Relaxed surfaces of Cu8NiP3 (P63)

Miller indices refer to the conventional cell with roughly a = 6.8 Å, c = 7.1 Å. A slab's termination, or an adsorbate's site, needn't be the most stable one. Unless it was free, the lattice is the bulk crystal's, which may come from another functional.

A (0001) slab (16 Cu, 2 Ni and 6 P atoms), relaxed in RPBE with the first 9 atoms held:
24
Lattice="6.945 0 0 -3.4725 6.0146 0 0 0 20.4041" pbc="T T F"
Cu 0 0 8.912
Cu -1.268 2.348 9.648
Cu 2.073 3.742 9.648
Cu -0.805 5.939 9.648
Cu 5.052 0.028 10.756
Cu 0.971 1.625 10.756
Cu 4.395 4.361 10.756
Ni 3.473 2.005 11.647
Cu 0 4.01 11.616
Cu 2.013 0.04 7.296
Cu 5.904 1.724 7.296
Cu 2.5 4.251 7.296
Cu 3.473 2.005 8.031
Ni 0 4.01 7.981
P 1.127 2.061 8.14
P -2.251 4.008 8.14
P 1.124 5.96 8.14
P 2.295 0.061 12.2
P 5.745 1.957 12.2
P 2.378 3.997 12.2
Cu 0 0 12.71
Cu 1.231 2.196 13.067
Cu -2.187 3.85 13.067
Cu 0.955 5.983 13.067

A (0001) slab (16 Cu, 2 Ni and 6 P atoms), relaxed in RPBE with the first 12 atoms held:
24
Lattice="6.945 0 0 -3.4725 6.0146 0 0 0 20.4041" pbc="T T F"
Cu 1.231 2.196 6.087
Cu -2.187 3.85 6.087
Cu 0.955 5.983 6.087
Cu 0 0 6.444
P 2.295 0.061 6.955
P 5.745 1.957 6.955
P 2.378 3.997 6.955
Ni 3.473 2.005 7.507
Cu 0 4.01 7.538
Cu 5.052 0.028 8.398
Cu 0.971 1.625 8.398
Cu 4.395 4.361 8.398
Cu -1.249 2.448 9.221
Cu 1.977 3.709 9.221
Cu -0.728 5.873 9.221
Cu 0 0 10.295
Cu 3.473 2.005 10.563
P 1.115 2.06 10.943
P -2.246 4.019 10.943
P 1.131 5.95 10.943
Ni 0 4.01 11.014
Cu 2.188 0.087 11.627
Cu 5.776 1.851 11.627
Cu 2.454 4.076 11.627

A (0001) slab with H added as an adsorbate (16 Cu, 1 H, 2 Ni and 6 P atoms), relaxed in RPBE with the first 12 atoms held:
25
Lattice="6.945 0 0 -3.4725 6.0146 0 0 0 20.4041" pbc="T T F"
Cu 2.013 0.04 6.046
Cu 5.904 1.724 6.046
Cu 2.5 4.251 6.046
Ni 0 4.01 6.731
Cu 3.473 2.005 6.781
P 1.127 2.061 6.89
P -2.251 4.008 6.89
P 1.124 5.96 6.89
Cu 0 0 7.662
Cu -1.268 2.348 8.398
Cu 2.073 3.742 8.398
Cu -0.805 5.939 8.398
Cu 5.045 0.113 9.283
Cu 1.058 1.579 9.255
Cu 4.318 4.353 9.388
Cu -0.03 4.042 9.846
P 5.513 2.25 10.791
P 2.204 4.234 10.779
Ni 3.267 2.261 11.04
Cu -0.069 0.148 11.254
Cu 0.594 5.854 11.541
Cu 0.789 2.469 11.612
Cu -1.679 4.411 11.741
P 2.064 0.638 12.318
H 2.071 0.853 13.737

A (0001) slab with H added as an adsorbate (16 Cu, 1 H, 2 Ni and 6 P atoms), relaxed in RPBE with the first 12 atoms held:
25
Lattice="6.945 0 0 -3.4725 6.0146 0 0 0 20.4041" pbc="T T F"
Cu 1.231 2.196 6.087
Cu -2.187 3.85 6.087
Cu 0.955 5.983 6.087
Cu 0 0 6.444
P 2.295 0.061 6.955
P 5.745 1.957 6.955
P 2.378 3.997 6.955
Ni 3.473 2.005 7.507
Cu 0 4.01 7.538
Cu 5.052 0.028 8.398
Cu 0.971 1.625 8.398
Cu 4.395 4.361 8.398
Cu -0.71 5.911 9.24
Cu -1.339 2.35 9.343
Cu 2.003 3.737 9.306
Cu 0.004 0.01 10.091
P 0.949 2.082 10.834
P 4.537 4.016 10.823
Cu 3.379 2.019 11.03
Ni -0.133 4.036 11.116
Cu 1.967 0.076 11.642
Cu 2.349 4.454 11.684
Cu 5.786 1.516 11.754
P 0.708 5.957 12.307
H 0.523 5.943 13.734

A (10-10) slab (32 Cu, 4 Ni and 12 P atoms), relaxed in RPBE with the first 16 atoms held:
48
Lattice="6.945 0 0 0 7.372 0 0 0 24.6196" pbc="T T F"
Cu 2.205 3.139 10.812
Cu 4.872 6.825 10.888
P 4.586 1.825 11.124
Cu 0 1.421 11.156
Ni 0 5.138 11.156
P 2.265 5.511 11.178
Cu 2.55 0.561 11.507
Cu 4.443 4.247 11.535
Cu 1.579 4.247 13.132
P 5.793 5.511 13.106
Cu 0.805 6.825 13.085
Cu 5.366 0.561 13.188
P 1.152 1.825 13.215
Cu 3.473 2.403 13.16
Cu 6.14 3.139 13.236
Cu 3.473 6.089 13.16
P 2.663 5.446 6.641
Cu 4.826 4.39 7.033
Cu 0.345 5.572 7.093
Cu 4.505 6.94 7.077
P 4.629 1.923 7.154
Cu 6.801 2.735 7.265
Cu 2.081 0.159 7.459
Cu 2.592 3.236 7.518
Cu 6.022 0.719 8.741
P 1.247 1.797 8.97
Cu 3.313 5.442 9.036
P 5.852 5.591 9.037
Cu 0.835 4.169 9.059
Ni 3.493 1.422 9.169
Cu 5.227 3.289 9.34
Cu 1.077 6.837 9.63
Cu 4.37 4.263 14.697
Cu 2.538 0.634 14.788
P 4.792 1.878 15.102
Ni 0.05 1.395 15.18
Cu 6.797 5.546 15.229
P 2.324 5.613 15.241
Cu 1.601 3.4 15.505
Cu 4.675 7.05 15.969
Cu 5.963 3.324 16.62
Cu 3.366 2.221 16.87
Ni 3.544 4.921 16.938
Cu 2.322 7.167 17.173
P 1.107 1.873 17.253
Cu 6.797 7.314 17.336
Cu 0.968 4.906 17.462
P 5.596 5.419 17.55

A (10-10) slab with H added as an adsorbate (32 Cu, 1 H, 4 Ni and 12 P atoms), relaxed in RPBE with the first 32 atoms held:
49
Lattice="6.945 0 0 0 7.372 0 0 0 24.6196" pbc="T T F"
P 5.596 5.419 5.82
Cu 0.968 4.906 5.908
Cu 6.797 7.314 6.034
P 1.107 1.873 6.117
Cu 2.322 7.167 6.196
Ni 3.544 4.921 6.432
Cu 3.366 2.221 6.499
Cu 5.963 3.324 6.749
Cu 4.675 7.05 7.401
Cu 1.601 3.4 7.864
Cu 6.797 5.546 8.141
P 2.324 5.613 8.129
Ni 0.05 1.395 8.19
P 4.792 1.878 8.267
Cu 2.538 0.634 8.582
Cu 4.37 4.263 8.673
Cu 6.14 3.139 10.133
Cu 5.366 0.561 10.181
P 1.152 1.825 10.155
Cu 3.473 2.403 10.209
Cu 1.579 4.247 10.237
Cu 3.473 6.089 10.209
P 5.793 5.511 10.263
Cu 0.805 6.825 10.285
Cu 4.443 4.247 11.835
Cu 2.55 0.561 11.863
Cu 0 1.421 12.214
P 4.586 1.825 12.246
Ni 0 5.138 12.214
P 2.265 5.511 12.192
Cu 4.872 6.825 12.481
Cu 2.205 3.139 12.557
Cu 1.094 6.858 13.726
Cu 5.134 3.288 14.147
Ni 3.474 1.373 14.169
P 5.842 5.513 14.163
Cu 3.415 5.473 14.341
P 1.213 1.791 14.351
Cu 0.957 4.303 14.483
Cu 5.929 0.559 14.653
Cu 2.084 0.181 15.917
Cu 2.6 3.058 15.927
Cu 6.752 2.567 16.044
P 4.562 1.767 16.264
Cu 6.933 5.698 16.364
P 2.32 5.327 16.474
Cu 4.444 6.776 16.512
Cu 4.752 4.196 16.606
H 5.489 5.59 17.326

A (10-10) slab with H added as an adsorbate (32 Cu, 1 H, 4 Ni and 12 P atoms), relaxed in RPBE with the first 32 atoms held:
49
Lattice="6.945 0 0 0 7.372 0 0 0 24.6196" pbc="T T F"
P 2.663 5.446 5.391
Cu 4.826 4.39 5.783
Cu 0.345 5.572 5.843
Cu 4.505 6.94 5.827
P 4.629 1.923 5.904
Cu 6.801 2.735 6.015
Cu 2.081 0.159 6.209
Cu 2.592 3.236 6.268
Cu 6.022 0.719 7.491
P 1.247 1.797 7.72
Cu 0.835 4.169 7.809
Cu 3.313 5.442 7.786
P 5.852 5.591 7.787
Ni 3.493 1.422 7.919
Cu 5.227 3.289 8.09
Cu 1.077 6.837 8.38
Cu 2.205 3.139 9.562
Cu 4.872 6.825 9.638
Cu 0 1.421 9.906
P 4.586 1.825 9.874
Ni 0 5.138 9.906
P 2.265 5.511 9.928
Cu 2.55 0.561 10.257
Cu 4.443 4.247 10.285
Cu 0.805 6.825 11.835
Cu 5.366 0.561 11.938
Cu 3.473 2.403 11.91
Cu 1.579 4.247 11.882
P 5.793 5.511 11.856
Cu 3.473 6.089 11.91
P 1.152 1.825 11.965
Cu 6.14 3.139 11.986
Cu 2.465 0.607 13.582
Cu 4.379 4.283 13.563
Ni 0.028 1.422 13.901
P 4.776 1.882 13.854
P 2.328 5.602 13.902
Cu 6.833 5.533 13.972
Cu 1.545 3.453 14.313
Cu 4.591 7.015 14.609
Cu 6.028 3.289 15.412
Cu 3.319 2.183 15.575
Ni 3.39 5.004 15.777
P 1.069 1.872 16.008
Cu 6.682 7.357 16.002
Cu 2.247 7.205 16.084
P 5.528 5.411 16.164
Cu 0.869 4.977 16.361
H 2.353 5.582 16.968

A (10-10) slab with H added as an adsorbate (32 Cu, 1 H, 4 Ni and 12 P atoms), relaxed in RPBE with the first 32 atoms held:
49
Lattice="6.945 0 0 0 7.372 0 0 0 24.6196" pbc="T T F"
P 2.663 5.446 5.391
Cu 4.826 4.39 5.783
Cu 0.345 5.572 5.843
Cu 4.505 6.94 5.827
P 4.629 1.923 5.904
Cu 6.801 2.735 6.015
Cu 2.081 0.159 6.209
Cu 2.592 3.236 6.268
Cu 6.022 0.719 7.491
P 1.247 1.797 7.72
Cu 0.835 4.169 7.809
Cu 3.313 5.442 7.786
P 5.852 5.591 7.787
Ni 3.493 1.422 7.919
Cu 5.227 3.289 8.09
Cu 1.077 6.837 8.38
Cu 2.205 3.139 9.562
Cu 4.872 6.825 9.638
Cu 0 1.421 9.906
P 4.586 1.825 9.874
Ni 0 5.138 9.906
P 2.265 5.511 9.928
Cu 2.55 0.561 10.257
Cu 4.443 4.247 10.285
Cu 0.805 6.825 11.835
Cu 5.366 0.561 11.938
Cu 3.473 2.403 11.91
Cu 1.579 4.247 11.882
P 5.793 5.511 11.856
Cu 3.473 6.089 11.91
P 1.152 1.825 11.965
Cu 6.14 3.139 11.986
Cu 4.282 4.26 13.413
Cu 2.562 0.589 13.468
P 4.785 1.867 13.845
Ni 0.063 1.477 13.942
Cu 6.813 5.516 13.939
P 2.308 5.651 14.009
Cu 1.57 3.455 14.371
Cu 4.685 7.027 14.663
Cu 5.866 3.436 15.253
Cu 3.422 2.238 15.61
Ni 3.54 4.939 15.692
P 1.216 1.79 16.004
Cu 2.423 7.175 15.987
Cu 6.818 7.3 15.976
Cu 0.959 5.038 16.223
P 5.588 5.443 16.331
H 0.749 2.36 17.234
